Relaxed structures: amorphous SiO2/HfO2 with an oxide layer of 50% Bi and 50% Na

Each slab has the added oxide between SiO2 below and HfO2 above. Learned potentials melted, quenched and relaxed it. DFT then relaxed only its middle, for up to 12 steps.

A slab (Bi4Hf24Na4O104Si24), relaxed in r2SCAN:
160
Lattice="10.5 0 0 0 10.5 0 0 0 29" pbc="T T F"
O 3.676 7.601 5.239
O 3.082 10.198 5.373
O 2.122 2.226 5.536
O 2.661 4.949 5.53
O 5.307 5.463 5.455
O 0.123 4.007 5.731
O 5.762 9.239 5.746
Si 3.829 6.07 5.836
Si 4.127 9.036 5.918
O 0.396 0.261 5.964
O 7.866 4.524 5.988
O 7.292 7.121 5.979
O 8.358 9.813 6.043
Si 1.979 0.696 6.112
O 8.884 2.026 6.089
Si 1.704 3.715 6.093
Si 6.698 5.622 6.335
Si 9.169 3.607 6.413
Si 7.172 8.71 6.412
Si 9.377 0.523 6.541
O 3.804 6.419 7.419
O 4.008 9.13 7.535
O 2.336 0.606 7.706
O 1.901 3.538 7.695
O 6.119 5.39 7.887
O 9.402 3.874 7.998
O 7.287 8.563 8.046
O 9.405 0.626 8.168
O 8.967 6.445 8.282
Si 3.455 10.267 8.53
Si 4.685 5.792 8.61
Si 9.754 5.168 8.903
O 0.86 5.498 8.956
Si 8.414 7.812 8.957
O 4.608 0.813 9.053
Si 2.014 4.311 9.079
O 9.786 8.757 9.067
O 3.577 4.749 9.27
Si 9.859 10.336 9.492
O 2.829 9.308 9.647
O 5.088 6.792 9.799
O 0.671 0.707 9.962
O 1.534 3.276 10.226
O 9.217 5.025 10.433
O 7.888 7.618 10.486
Si 4.943 0.999 10.674
O 9.45 2.545 10.674
O 8.876 10.426 10.741
Si 0.521 2.111 10.777
O 6.45 0.622 11.022
O 4.724 2.525 11.204
Si 2.959 9.168 11.229
O 7.083 3.795 11.435
Si 8.725 3.803 11.448
Si 4.828 6.696 11.394
O 3.938 10.492 11.568
O 3.569 7.714 11.691
O 1.437 9.269 11.746
O 4.715 5.119 11.771
Si 7.79 0.24 11.866
Si 5.549 3.724 12.002
Si 7.575 7.733 12.102
Na 10.477 5.999 12.17
O 0.967 1.924 12.32
O 6.013 7.291 12.281
O 7.519 9.299 12.585
O 9.458 3.979 12.856
O 8.204 1.248 13.036
O 8.511 6.905 13.072
Na 2.846 1.218 13.222
Si 1.023 9.097 13.323
O 5.502 3.423 13.575
O 0.494 7.608 13.567
Bi 10.213 2.079 13.991
O 2.48 9.406 14.014
O 0.011 10.201 13.96
Na 4.2 8.004 14.586
Na 8.307 10.024 14.626
O 1.685 1.483 15.232
Bi 9.599 7.034 15.15
Bi 5.223 2.438 15.356
O 3.213 6.343 15.451
O 1.095 4.545 15.761
Hf 1.822 10.138 15.824
O 7.874 8.255 15.856
Si 2.564 5.098 16.084
O 0.422 8.597 16.192
O 6.93 3.036 16.289
O 3.746 3.803 16.253
O 3.672 9.595 16.418
O 5.635 7.488 17.849
Hf 7.513 8.425 17.779
O 2.422 5.18 17.857
O 9.297 7.186 17.854
O 1.487 10.386 17.863
Bi 0.544 3.529 17.974
O 8.994 4.456 18.047
O 6.001 9.977 17.975
O 5.694 4.901 18.099
Hf 4.126 8.772 18.138
O 9.073 9.836 18.053
Hf 7.198 3.547 18.22
Hf 0.316 8.581 18.244
Hf 3.973 3.763 18.348
O 2.253 7.871 18.258
O 5.335 2.341 18.578
O 2.571 2.437 18.766
O 7.681 1.839 19.194
Hf 5.884 0.652 19.523
O 0.136 1.854 19.458
Hf 9.188 5.958 19.517
Hf 9.136 0.54 19.636
Hf 1.91 0.771 19.562
Hf 2.231 6.336 19.628
Hf 5.743 6.252 19.604
O 7.511 7.226 19.587
O 3.905 10.264 19.731
O 0.367 7.188 19.819
O 0.522 4.703 19.879
O 4.043 7.355 19.884
O 7.376 4.689 20.071
O 3.869 4.774 20.074
O 0.387 9.848 20.088
O 7.417 9.947 20.157
O 2.164 0.606 21.709
O 5.664 0.609 21.703
O 9.155 0.608 21.705
O 2.166 5.858 21.713
O 5.668 5.86 21.715
O 9.157 5.859 21.717
O 2.168 3.329 21.902
O 5.665 3.332 21.907
O 9.163 3.332 21.905
O 2.167 8.579 21.904
O 5.67 8.578 21.907
O 9.166 8.578 21.904
Hf 0.417 4.445 22.194
Hf 3.917 4.445 22.195
Hf 7.415 4.449 22.198
Hf 0.416 9.693 22.19
Hf 3.919 9.693 22.188
Hf 7.416 9.694 22.189
Hf 2.166 1.856 23.292
Hf 5.665 1.854 23.291
Hf 9.162 1.858 23.291
Hf 2.167 7.108 23.296
Hf 5.668 7.107 23.301
Hf 9.166 7.109 23.3
O 0.409 0.561 23.661
O 3.918 0.559 23.661
O 7.411 0.561 23.663
O 0.417 3.002 23.714
O 3.914 3.001 23.721
O 7.414 3.003 23.721
O 0.417 5.811 23.668
O 3.917 5.811 23.67
O 7.414 5.812 23.679
O 0.417 8.254 23.719
O 3.917 8.253 23.719
O 7.419 8.256 23.723

A slab (Bi4Hf24Na4O104Si24), relaxed in r2SCAN:
160
Lattice="10.5 0 0 0 10.5 0 0 0 29" pbc="T T F"
O 2.317 4.683 5.21
O 4.77 3.497 5.403
O 10.159 4.002 5.372
O 4.715 6.122 5.481
O 7.372 3.883 5.762
Si 3.841 4.795 5.802
O 1.594 2.268 5.984
Si 1.159 3.825 5.998
O 6.919 7.622 6.014
O 6.469 1.469 6.236
Si 6.066 3.047 6.286
Si 8.874 3.632 6.324
O 2.811 0.039 6.356
O 8.157 9.908 6.357
Si 5.41 7.195 6.49
O 8.982 2.022 6.617
O 4.389 8.449 6.558
O 9.612 7.793 6.771
Si 7.846 0.887 6.913
Si 8.081 8.376 6.898
Si 2.26 1.358 7.132
Si 3.17 9.232 7.249
O 3.602 4.779 7.401
O 1.856 8.238 7.416
O 1.033 4.197 7.585
O 8.996 4.578 7.646
O 3.384 2.216 7.945
O 5.712 3.369 7.858
Si 0.318 7.854 7.891
O 5.585 6.609 8.005
O 1.217 0.791 8.235
Si 4.162 3.597 8.344
O 7.768 0.681 8.498
Si 10.361 4.846 8.499
O 7.567 8.204 8.457
O 3.718 9.927 8.626
O 0.245 6.421 8.665
O 10.392 9.069 8.868
Si 6.587 7.117 9.153
O 5.463 1.248 9.667
Si 1.492 1.431 9.747
Si 4.195 0.237 9.921
Si 7.08 1.079 9.886
O 4.051 3.921 9.915
O 9.879 4.178 9.942
O 7.451 5.977 9.898
O 1.599 3.054 9.992
O 5.666 7.79 10.289
O 2.885 1.003 10.425
O 7.788 2.445 10.389
O 2.18 5.605 10.638
O 0.341 0.869 10.721
Si 2.639 4.061 10.736
Si 8.935 3.408 11.035
Bi 9.875 8.859 10.963
O 7.214 10.37 10.984
O 4.598 9.915 11.234
O 1.43 8.193 11.255
Si 7.713 5.998 11.529
Si 2.201 6.854 11.707
Si 5.345 7.465 11.85
O 8.15 4.496 11.935
O 8.752 7.126 11.942
O 3.77 7.224 12.063
Si 5.98 10.161 12.109
O 9.722 2.574 12.193
O 6.217 6.14 12.227
Si 0.13 1.234 12.342
O 2.947 3.656 12.27
Na 5.354 2.957 12.539
O 5.999 8.652 12.784
O 10.173 10.336 12.926
O 5.907 0.892 13.053
O 1.538 6.317 13.056
O 1.485 1.685 13.159
Na 1.929 9.509 13.276
Si 2.305 3.023 13.671
O 3.617 2.623 14.53
O 1.392 4.034 14.521
Hf 1.968 6.196 14.932
O 2.27 8.163 15.087
Na 6.109 0.559 15.165
O 3.899 5.527 15.151
Bi 8.525 7.742 15.388
Na 4.864 7.618 15.646
Bi 9.619 4.322 15.678
O 7.614 5.922 15.82
O 0.121 6.156 15.817
O 6.249 2.649 15.909
Hf 4.583 3.821 15.889
O 6.965 9.055 15.857
Bi 1.866 9.099 17.136
O 0.335 3.6 17.284
O 3.261 3.713 17.401
O 2.795 0.689 17.532
O 3.247 7.66 17.51
O 5.688 0.484 17.56
O 8.255 0.633 17.635
O 8.306 4.058 17.622
O 5.682 4.405 17.573
O 8.536 7.662 17.609
O 5.884 7.541 17.721
Hf 6.857 2.279 17.821
Hf 6.912 9.354 17.923
Hf 1.861 2.394 17.984
Hf 7.024 5.885 17.964
O 0.125 9.29 18.822
Hf 4.285 0.479 19.143
Hf 9.686 4.017 19.126
O 0.177 5.79 19.052
Hf 9.461 0.486 19.233
O 0.26 2.067 19.213
O 5.406 2.367 19.213
Hf 4.336 4.263 19.225
Hf 4.332 7.543 19.206
Hf 9.718 7.473 19.258
O 5.477 9.339 19.415
O 5.59 5.853 19.527
O 8.211 2.341 19.615
O 8.234 5.852 19.613
O 2.979 9.364 19.608
O 2.91 2.416 19.65
O 3.064 5.808 19.655
O 8.174 9.334 19.65
O 4.113 0.581 21.287
O 9.364 0.574 21.295
O 4.111 4.083 21.291
O 9.362 4.08 21.294
O 4.107 7.59 21.289
O 9.359 7.579 21.293
O 1.587 0.582 21.482
O 6.839 0.581 21.488
O 1.586 4.083 21.483
O 6.838 4.081 21.488
O 1.582 7.583 21.483
O 6.834 7.581 21.485
Hf 2.704 2.332 21.772
Hf 7.954 2.33 21.78
Hf 2.7 5.834 21.773
Hf 7.95 5.833 21.779
Hf 2.703 9.333 21.771
Hf 7.952 9.331 21.778
Hf 0.121 0.578 22.874
Hf 5.366 0.579 22.872
Hf 0.118 4.08 22.876
Hf 5.366 4.08 22.875
Hf 0.116 7.581 22.875
Hf 5.363 7.582 22.873
O 4.075 2.333 23.244
O 9.327 2.333 23.25
O 4.071 5.836 23.244
O 9.325 5.833 23.249
O 4.074 9.337 23.245
O 1.267 2.33 23.296
O 6.515 2.33 23.301
O 1.265 5.832 23.298
O 6.512 5.831 23.301
O 1.267 9.331 23.298
O 6.514 9.329 23.3
O 9.325 9.33 23.251

A slab (Bi4Hf24Na4O104Si24), relaxed in r2SCAN:
160
Lattice="10.5 0 0 0 10.5 0 0 0 29" pbc="T T F"
O 1.498 8.148 5.206
O 4.139 8.991 5.336
O 9.318 9.075 5.308
O 3.448 6.298 5.626
O 6.758 9.815 5.575
Si 2.994 7.885 5.809
Si 0.307 8.926 5.997
O 0.81 10.486 6.1
Si 8.231 9.89 6.234
Si 5.265 9.789 6.262
O 5.073 0.924 6.436
O 8.931 0.849 6.625
O 4.364 3.748 6.667
O 0.397 2.699 6.878
Si 3.603 5.219 6.887
Si 0.012 1.104 6.989
Si 4.455 2.186 7.273
O 2.082 4.79 7.317
O 2.825 8.132 7.417
O 10.45 8.149 7.415
O 2.952 1.601 7.472
O 5.263 8.869 7.639
O 8.076 9.159 7.667
Si 1.056 3.74 7.987
O 4.382 6.175 7.994
O 8.307 6.559 8.086
Si 9.045 8.014 8.245
Si 4.171 7.804 8.275
O 0.596 0.721 8.487
O 5.297 2.321 8.672
Si 2.056 1.378 8.805
O 6.665 4.502 8.787
O 10.365 4.466 8.793
O 1.814 2.937 9.179
Si 7.567 5.74 9.334
Na 1.284 8.988 9.553
Si 6.013 3.323 9.719
O 3.908 8.248 9.765
O 9.389 8.283 9.776
O 2.546 0.612 10.115
O 9.349 2.477 10.078
O 6.662 6.759 10.224
Si 9.79 4.023 10.254
O 8.584 5.097 10.422
O 5.006 4.213 10.613
O 8.417 0.048 10.663
O 6.904 2.355 10.665
Si 8.347 1.64 11.064
Si 8.944 9.1 11.138
Si 3.971 8.714 11.334
O 0.224 4.117 11.538
O 2.664 4.901 11.606
O 4.307 10.261 11.606
Si 3.092 0.876 11.717
O 2.431 8.398 11.724
O 3.698 2.394 11.817
Si 3.971 3.985 11.822
Si 6.593 7.219 11.802
O 10.398 9.091 11.848
O 5.125 7.858 12.02
O 7.824 8.274 11.955
O 0.688 6.552 12.213
Si 1.238 5.027 12.411
Si 1.029 8.108 12.491
O 8.742 1.781 12.588
O 2.136 0.663 12.926
O 6.633 6.066 12.931
O 4.595 4.411 13.251
O 1.404 4.501 13.914
O 1.143 8.383 14.029
Si 5.549 5.476 14.061
Bi 7.475 2.401 14.228
Na 2.565 2.518 14.223
O 6.655 0.435 14.516
O 4.849 6.628 14.919
O 9.173 4.049 15.024
O 6.394 4.522 15.063
Si 0.413 8.011 15.447
O 0.164 6.427 15.641
O 9.591 8.829 15.741
Hf 0.526 4.423 15.829
Bi 3.126 10.309 15.854
Bi 8.038 5.465 16.118
Na 9.986 0.552 16.213
O 1.442 2.641 16.24
O 4.71 1.741 16.337
O 1.732 8.48 16.346
O 4.851 9.239 16.327
Hf 6.243 0.409 16.396
O 7.952 1.808 16.358
Hf 4.675 6.949 16.984
O 4.235 4.992 17.194
O 9.408 4.486 17.557
O 1.302 4.78 17.717
Hf 4.992 3.293 17.837
O 6.904 4.226 17.769
O 7.205 9.772 17.807
O 2.711 10.335 17.898
O 6.254 6.793 18.115
Bi 8.765 8.231 18.098
O 10.198 1.965 18.186
O 10.396 9.7 18.158
Hf 8.293 2.703 18.259
Hf 1.532 2.881 18.332
O 6.33 1.696 18.433
O 3.38 7.425 18.37
Hf 1.702 8.448 18.403
O 3.465 2.346 18.755
O 0.419 7.073 18.9
Hf 10.216 5.306 19.407
Na 3.136 5.457 19.481
Hf 6.846 0.101 19.631
Hf 6.85 5.413 19.561
O 8.512 6.522 19.633
Hf 3.186 0.523 19.722
Hf 10.227 0.456 19.691
O 8.424 1.399 19.832
O 5.202 4.185 19.844
O 1.422 1.501 19.953
O 8.435 4.036 19.977
O 4.952 9.954 20.002
O 1.251 4.113 20.065
O 8.506 9.375 20.063
O 1.672 9.488 20.125
O 3.229 0.102 21.725
O 6.748 0.103 21.73
O 10.244 0.109 21.731
O 3.245 5.354 21.729
O 6.727 5.357 21.731
O 10.245 5.358 21.726
O 3.238 2.825 21.912
O 6.733 2.831 21.918
O 10.239 2.835 21.928
O 3.242 8.077 21.92
O 6.745 8.081 21.928
O 10.244 8.081 21.918
Hf 1.491 3.948 22.209
Hf 8.486 3.946 22.211
Hf 4.984 3.95 22.213
Hf 1.492 9.199 22.211
Hf 4.991 9.192 22.21
Hf 8.495 9.2 22.217
Hf 3.236 1.361 23.307
Hf 6.736 1.364 23.309
Hf 10.24 1.362 23.314
Hf 3.241 6.611 23.313
Hf 6.74 6.61 23.315
Hf 10.243 6.614 23.309
O 1.488 0.07 23.686
O 4.986 0.07 23.673
O 8.493 0.072 23.688
O 1.493 2.513 23.737
O 4.983 2.511 23.737
O 8.482 2.511 23.736
O 1.493 5.321 23.68
O 4.986 5.319 23.691
O 8.489 5.321 23.677
O 1.491 7.763 23.739
O 4.99 7.761 23.74
O 8.496 7.761 23.74

A slab (Bi4Hf24Na4O104Si24), relaxed in r2SCAN:
160
Lattice="10.5 0 0 0 10.5 0 0 0 29" pbc="T T F"
O 9.98 6.447 5.272
O 8.835 9.25 5.292
O 1.002 4.284 5.618
O 8.344 1.584 5.699
Si 9.176 7.733 5.91
O 3.7 4.014 6.035
O 8.813 4.104 6.013
O 4.013 0.08 6.073
O 2.123 1.965 6.138
Si 10.143 5.045 6.112
O 7.734 7.048 6.102
O 5.351 8.254 6.066
Si 8.335 0.041 6.221
O 6.27 3.27 6.284
Si 2.203 3.553 6.443
Si 7.845 2.907 6.534
O 1.362 9.98 6.497
O 6.756 10.362 6.561
Si 2.582 0.539 6.726
O 5.545 5.747 6.653
Si 5.262 9.753 6.689
Si 6.294 7.138 6.783
Si 5.084 4.227 6.852
O 10.095 8.07 7.207
O 9.394 0.018 7.476
Si 0.196 9.522 7.562
O 10.331 5.324 7.714
O 1.98 3.914 8.032
O 7.871 2.614 8.149
O 2.798 0.661 8.325
O 6.611 7.559 8.331
O 4.989 9.603 8.276
O 4.756 4.007 8.421
Si 0.583 4.335 8.761
O 10.26 2.956 8.934
O 0.914 9.46 9.011
Si 5.774 8.575 9.273
Si 8.738 2.874 9.48
Si 2.024 10.491 9.597
Si 4.588 3.768 10.028
O 4.595 7.712 9.989
O 8.165 4.263 10.099
O 0.82 5.243 10.066
O 6.798 9.283 10.268
O 1.163 1.038 10.445
O 3.036 3.916 10.526
O 8.979 1.742 10.62
O 3.02 9.731 10.598
O 5.621 4.8 10.743
O 4.973 2.337 10.783
Si 7.178 5.041 11.141
Si 3.545 8.268 11.07
O 2.314 7.252 11.191
O 7.37 6.616 11.278
Si 10.421 1.48 11.395
Si 1.104 6.182 11.393
Bi 8.352 8.416 11.442
Si 2.104 3.582 11.848
O 0.581 2.922 11.89
O 10.247 6.772 11.939
Si 4.599 2.091 12.361
O 10.066 0.42 12.54
O 1.745 5.05 12.462
O 4.382 8.498 12.454
O 7.569 4.373 12.591
O 3.046 2.529 12.68
O 4.883 0.565 12.759
O 6.993 9.317 13.049
Si 5.372 9.578 13.179
Na 9.925 4.87 13.275
O 7.71 1.798 13.371
O 5.426 3.064 13.388
Si 7.043 3.21 13.608
Hf 8.76 0.265 14.142
O 9.247 8.822 14.615
O 5.076 9.321 14.763
Na 6.827 7.792 15.002
O 7.324 3.803 15.094
O 9.87 1.268 15.369
O 2.933 5.137 15.423
O 0.656 7.084 15.377
O 10.343 4.39 15.542
Na 3.336 7.794 15.542
O 8.543 6.557 15.737
Si 9.711 7.74 15.696
Na 1.485 1.748 15.83
O 7.597 0.252 15.909
Bi 4.694 4.358 16.231
Hf 8.574 4.64 16.417
Hf 1.303 5.461 16.355
O 5.272 6.514 16.406
Bi 5.381 0.052 16.502
O 3.503 2.322 16.984
Hf 8.979 1.129 17.183
O 9.788 8.316 17.246
O 3.681 9.341 17.182
O 9.292 3.072 17.624
O 0.383 0.671 17.711
O 6.563 8.916 17.702
O 6.845 4.431 17.769
O 1.974 6.869 17.784
O 1.55 4.193 18.125
O 9.509 5.667 18.14
O 6.919 1.334 18.32
Bi 6.04 6.825 18.281
O 4.068 4.742 18.386
Hf 2.967 2.648 18.775
Hf 10.109 7.471 18.97
Hf 3.346 9.39 19.067
O 8.945 0.199 19.186
O 2.49 0.685 19.199
Hf 6.603 3.088 19.167
Hf 10.229 4.101 19.293
Hf 2.728 5.943 19.288
Hf 7.045 9.909 19.382
O 5.07 10.166 19.52
Hf 0.434 0.367 19.594
O 4.215 7.448 19.571
O 1.149 8.79 19.663
O 4.736 2.681 19.846
O 8.316 8.103 19.814
O 0.991 2.519 19.88
O 0.819 5.886 19.937
O 8.409 3.141 19.961
O 3.008 4.186 21.488
O 6.513 4.19 21.49
O 10.01 4.187 21.484
O 3.024 9.44 21.495
O 6.519 9.441 21.5
O 10.015 9.437 21.497
O 3.015 1.664 21.685
O 6.515 1.667 21.691
O 10.015 1.663 21.678
O 3.015 6.916 21.682
O 6.514 6.917 21.689
O 10.015 6.916 21.683
Hf 1.264 2.781 21.969
Hf 4.764 2.782 21.976
Hf 8.266 2.782 21.972
Hf 1.265 8.032 21.977
Hf 4.766 8.033 21.982
Hf 8.266 8.036 21.982
Hf 3.016 0.198 23.076
Hf 6.516 0.199 23.081
Hf 10.017 0.2 23.075
Hf 3.011 5.446 23.069
Hf 6.513 5.447 23.074
Hf 10.012 5.445 23.067
O 1.262 4.157 23.438
O 4.762 4.156 23.443
O 8.264 4.158 23.441
O 1.268 9.407 23.446
O 1.263 1.349 23.5
O 4.763 1.349 23.505
O 8.27 1.35 23.502
O 1.264 6.596 23.498
O 4.761 6.596 23.505
O 8.266 6.597 23.502
O 4.767 9.409 23.451
O 8.267 9.409 23.454

A slab (Bi4Hf24Na4O104Si24), relaxed in r2SCAN:
160
Lattice="10.5 0 0 0 10.5 0 0 0 29" pbc="T T F"
O 6.786 10.088 5.44
O 9.535 0.22 5.645
O 4.285 0.281 5.633
O 1.712 0.873 5.568
O 4.627 8.132 5.699
O 4.343 5.45 5.946
O 7.779 2.079 5.999
O 3.583 2.873 5.992
O 2.183 6.984 6.014
Si 5.308 9.598 6.05
Si 8.001 0.454 6.177
Si 3.167 1.306 6.2
O 9.868 6.897 6.324
Si 0.483 0.132 6.379
Si 3.774 6.914 6.41
O 8.024 4.979 6.59
O 0.832 9.074 6.653
Si 4.42 4.039 6.774
Si 0.841 7.464 6.802
Si 7.532 3.424 6.923
O 5.934 3.531 6.981
Si 8.569 6.41 7.213
O 7.524 7.674 7.455
O 5.565 9.463 7.647
O 7.997 10.326 7.707
O 0.487 0.898 7.826
O 3.092 1.121 7.806
O 3.866 6.94 8.055
Si 7.041 9.083 8.209
O 8.294 2.97 8.274
O 3.903 4.361 8.289
O 1.005 6.893 8.326
O 9.058 6.115 8.724
Si 1.804 0.98 8.771
Si 3.947 5.738 9.162
Si 10.229 7.102 9.348
O 9.562 8.526 9.315
O 5.986 2.408 9.477
O 1.452 2.389 9.582
Si 7.586 2.696 9.655
O 5.588 5.424 9.705
Na 9.879 0.031 9.761
O 6.909 9.349 9.85
O 1.803 10.326 9.94
O 8.11 1.29 10.262
O 2.888 4.688 10.349
O 3.749 6.94 10.341
Si 2.407 3.2 10.639
O 7.704 3.991 10.612
O 3.611 2.046 10.661
Na 7.964 7.305 10.657
Si 7.149 0.109 10.883
Si 5.16 2.2 10.853
O 10.387 6.552 10.86
Si 6.302 4.759 10.96
O 5.771 0.8 11.464
Si 1.947 9.835 11.522
O 5.427 3.572 11.738
Si 3.298 7.352 11.784
O 3.329 9.009 11.798
O 0.677 8.944 11.942
O 6.726 5.913 12.015
O 8.048 10.191 12.115
O 1.905 3.137 12.224
O 1.909 6.833 12.333
Si 0.242 7.295 12.291
O 2.084 0.565 12.549
O 9.079 7.901 12.633
O 4.4 6.825 12.904
O 6.533 8.348 13.029
Na 3.712 4.384 13.23
Si 6.003 6.823 13.157
Si 8.066 8.978 13.195
Si 2.036 1.964 13.389
Na 4.461 10.331 13.489
O 10.493 6.324 13.626
O 3.432 2.15 14.212
O 0.776 1.911 14.376
O 6.213 6.176 14.586
O 8.173 9.653 14.637
O 2.844 5.019 15.183
Hf 0.976 5.886 15.209
O 2.343 7.614 15.158
O 8.547 2.314 15.314
O 3.103 10.304 15.537
Bi 7.595 4.756 15.579
Bi 1.242 9.373 15.563
O 5.774 1.023 15.791
Hf 7.724 0.627 15.896
O 10.465 4.362 16.006
Bi 4.005 6.491 16
Hf 10.454 2.401 16.134
Hf 3.862 1.487 16.205
O 5.703 4.049 16.252
O 0.133 7.036 16.612
O 9.69 0.49 16.738
O 1.958 2.183 16.877
O 7.425 6.035 17.253
O 2.514 6.481 17.665
O 1.238 9.531 17.714
O 7.454 9.991 17.675
O 7.71 2.965 17.838
O 4.191 0.136 18.049
O 4.06 2.764 18.131
Hf 5.79 3.751 18.179
O 10.49 2.707 18.42
Hf 0.548 6.633 18.468
O 4.925 5.491 18.629
Bi 9.519 10.061 18.661
Hf 2.087 2.88 18.783
O 9.461 7.902 18.852
O 9.578 5.296 19.023
Hf 5.921 9.951 18.975
Hf 7.861 6.575 19.051
Hf 2.674 9.802 19.073
Hf 8.868 3.443 19.299
O 4.254 8.44 19.257
Hf 3.542 6.588 19.365
O 1.807 4.819 19.546
O 1.837 1.093 19.668
O 6.556 1.133 19.711
O 7.102 4.66 19.695
O 1.692 7.956 19.692
O 6.813 8.187 19.664
O 2.945 2.927 21.3
O 8.196 2.923 21.296
O 2.946 6.426 21.299
O 8.195 6.422 21.297
O 2.945 9.924 21.299
O 8.195 9.921 21.297
O 0.417 2.923 21.495
O 5.668 2.922 21.494
O 0.417 6.425 21.494
O 5.666 6.422 21.492
O 0.417 9.925 21.494
O 5.666 9.923 21.492
Hf 1.53 1.174 21.783
Hf 6.78 1.173 21.779
Hf 1.53 4.676 21.783
Hf 6.781 4.673 21.779
Hf 1.531 8.175 21.782
Hf 6.78 8.173 21.779
Hf 4.195 2.923 22.884
Hf 9.443 2.922 22.883
Hf 4.194 6.422 22.883
Hf 9.442 6.422 22.882
Hf 4.194 9.922 22.884
Hf 9.444 9.922 22.883
O 0.088 1.172 23.307
O 2.896 1.176 23.257
O 5.338 1.172 23.305
O 8.145 1.175 23.254
O 0.087 4.673 23.305
O 2.896 4.679 23.259
O 5.338 4.672 23.305
O 8.146 4.674 23.255
O 0.088 8.173 23.307
O 2.897 8.175 23.258
O 5.339 8.172 23.303
O 8.146 8.173 23.255

A slab (Bi4Hf24Na4O104Si24), relaxed in r2SCAN:
160
Lattice="10.5 0 0 0 10.5 0 0 0 29" pbc="T T F"
O 10.209 9.089 5.392
O 7.659 10.104 5.383
O 9.969 1.146 5.48
O 5.818 1.536 5.497
O 5.078 9.391 5.457
O 4.571 6.675 5.574
O 2.568 8.235 5.593
O 1.618 2.688 5.743
O 4.926 4.071 5.944
Si 9.177 10.267 5.913
Si 6.171 0 5.958
O 2.42 5.132 5.984
Si 4.148 8.184 6.047
O 7.561 3.459 6.132
Si 1.2 8.951 6.107
O 1.77 10.483 6.119
Si 0.911 1.338 6.249
Si 6.017 2.934 6.337
Si 4.015 5.354 6.362
Si 1.333 4.062 6.577
O 10.188 4.301 6.584
Si 8.727 3.839 7.221
O 0.701 8.116 7.411
O 6.209 0.022 7.589
O 9.097 10.41 7.553
O 4.386 8.223 7.669
O 0.667 1.459 7.848
O 5.759 2.565 7.907
O 4.184 5.686 7.971
O 1.819 3.884 8.099
O 8.077 5.046 8.082
O 8.884 2.545 8.195
Si 9.695 1.157 8.439
Si 5.887 1.155 8.698
Si 4.749 7.035 8.73
O 6.361 6.863 8.94
Si 0.97 7.788 8.945
O 1.476 6.284 8.956
O 4.327 0.528 9.202
O 2.232 9.022 9.196
Si 7.434 5.745 9.344
Si 1.876 4.784 9.473
O 6.91 1.007 9.903
Si 3.187 10.109 9.915
O 9.55 0.779 9.986
O 8.582 6.578 10.054
O 10.441 8.247 10.068
O 4.106 7.315 10.199
O 6.829 4.556 10.262
O 3.312 4.902 10.306
O 0.834 4.344 10.65
O 8.097 9.207 10.73
Si 8.163 0.371 10.801
Si 9.044 7.899 10.835
Si 3.432 6.254 11.275
O 2.928 10.392 11.415
O 1.87 6.503 11.671
Si 6.906 4.625 11.872
Si 1.277 4.976 12.151
O 8.095 0.895 12.268
O 6.469 6.129 12.286
O 9.221 7.379 12.347
O 8.427 4.622 12.426
O 5.979 3.478 12.523
Na 3.045 1.947 12.704
O 4.094 6.485 12.726
O 2.317 4.097 12.93
Na 2.079 8.778 12.994
O 0.111 5.341 13.18
Si 9.119 5.958 13.196
Na 8.913 2.562 13.43
Si 5.504 6.399 13.585
Bi 6.575 9.678 13.643
Si 5.659 3.423 14.162
O 5.91 7.716 14.347
O 4.389 2.508 14.473
O 5.458 5.04 14.511
O 8.497 6.236 14.612
O 8.332 9.614 14.625
O 7.048 2.928 14.866
O 1.543 7.405 14.914
O 2.757 10.294 14.878
O 5.67 0.135 15.326
Bi 2.219 5.429 15.399
Hf 3.872 1.133 16.021
Bi 9.213 8.056 15.981
O 0.451 4.603 16.06
Hf 2.387 8.802 16.138
Na 7.652 4.849 16.203
Bi 7.278 1.315 16.349
O 4.049 7.71 16.316
O 2.715 2.426 16.998
O 5.444 2 17.144
O 0.607 9.16 17.094
O 7.553 8.884 17.185
Hf 5.596 7.954 17.522
O 3.259 10.162 17.481
O 2.079 6.07 17.646
O 9.251 6.258 17.554
O 6.532 6.229 17.653
O 7.747 2.943 17.874
Hf 0.276 4.968 18.01
O 0.283 2.883 18.333
O 5.644 9.819 18.491
O 9.322 0.525 18.905
Hf 2.37 2.599 18.897
O 4.068 4.16 18.931
Hf 5.703 2.825 19.042
O 4.213 7.731 19.033
Hf 0.343 9.556 19.05
Hf 7.932 6.193 19.12
Hf 7.676 9.712 19.102
Hf 9.05 2.598 19.341
Hf 3.236 5.992 19.279
O 9.265 8.385 19.268
O 4.094 1.459 19.416
Hf 3.826 9.93 19.395
O 9.3 4.635 19.473
O 1.649 0.752 19.626
O 6.986 1.218 19.718
O 6.738 4.485 19.726
O 1.68 4.564 19.665
O 6.856 7.897 19.712
O 1.775 8.248 19.688
O 0.1 2.758 21.29
O 5.351 2.76 21.294
O 0.105 6.261 21.293
O 5.354 6.259 21.293
O 0.103 9.763 21.293
O 5.354 9.762 21.295
O 2.629 2.76 21.492
O 7.879 2.759 21.49
O 2.632 6.258 21.491
O 7.882 6.259 21.488
O 2.632 9.76 21.491
O 7.88 9.76 21.497
Hf 1.518 1.009 21.776
Hf 6.768 1.009 21.779
Hf 1.518 4.509 21.777
Hf 6.768 4.509 21.777
Hf 1.52 8.009 21.777
Hf 6.769 8.009 21.779
Hf 4.103 2.759 22.881
Hf 9.355 2.758 22.878
Hf 4.106 6.258 22.88
Hf 9.354 6.258 22.878
Hf 4.105 9.759 22.88
Hf 9.358 9.758 22.881
O 0.153 1.01 23.25
O 0.15 4.509 23.248
O 0.152 8.011 23.249
O 2.96 1.01 23.303
O 5.402 1.011 23.252
O 8.212 1.011 23.305
O 2.959 4.51 23.306
O 5.401 4.508 23.25
O 8.21 4.509 23.301
O 2.962 8.01 23.302
O 5.402 8.008 23.251
O 8.211 8.007 23.305
